Relaxed crystal structures

KAg3HfSe4 (P-43m), relaxed in HSE06:
{"group": "P-43m", "cell": {"a": 6.52}, "sites": [["K", "1a", 0, 0, 0], ["Ag", "3c", 0, 0.5, 0.5], ["Hf", "1b", 0.5, 0.5, 0.5], ["Se", "4e", 0.2773, 0.2773, 0.2773]]}

NaCu3HfSe4 (P-43m), relaxed in HSE06:
{"group": "P-43m", "cell": {"a": 6.019}, "sites": [["Na", "1a", 0, 0, 0], ["Cu", "3c", 0, 0.5, 0.5], ["Hf", "1b", 0.5, 0.5, 0.5], ["Se", "4e", 0.2624, 0.2624, 0.2624]]}

LiCu3HfSe4 (P-43m), relaxed in HSE06:
{"group": "P-43m", "cell": {"a": 5.848}, "sites": [["Li", "1a", 0, 0, 0], ["Cu", "3c", 0, 0.5, 0.5], ["Hf", "1b", 0.5, 0.5, 0.5], ["Se", "4e", 0.2534, 0.2534, 0.2534]]}

LiCu3HfS4 (P-43m), relaxed in HSE06:
{"group": "P-43m", "cell": {"a": 5.632}, "sites": [["Li", "1a", 0, 0, 0], ["Cu", "3c", 0, 0.5, 0.5], ["Hf", "1b", 0.5, 0.5, 0.5], ["S", "4e", 0.2564, 0.2564, 0.2564]]}

LiCu3ZrS4 (P-43m), relaxed in HSE06:
{"group": "P-43m", "cell": {"a": 5.64}, "sites": [["Li", "1a", 0, 0, 0], ["Cu", "3c", 0, 0.5, 0.5], ["Zr", "1b", 0.5, 0.5, 0.5], ["S", "4e", 0.2555, 0.2555, 0.2555]]}

LiAg3HfS4 (P-43m), relaxed in HSE06:
{"group": "P-43m", "cell": {"a": 6.049}, "sites": [["Li", "1a", 0, 0, 0], ["Ag", "3c", 0, 0.5, 0.5], ["Hf", "1b", 0.5, 0.5, 0.5], ["S", "4e", 0.268, 0.268, 0.268]]}
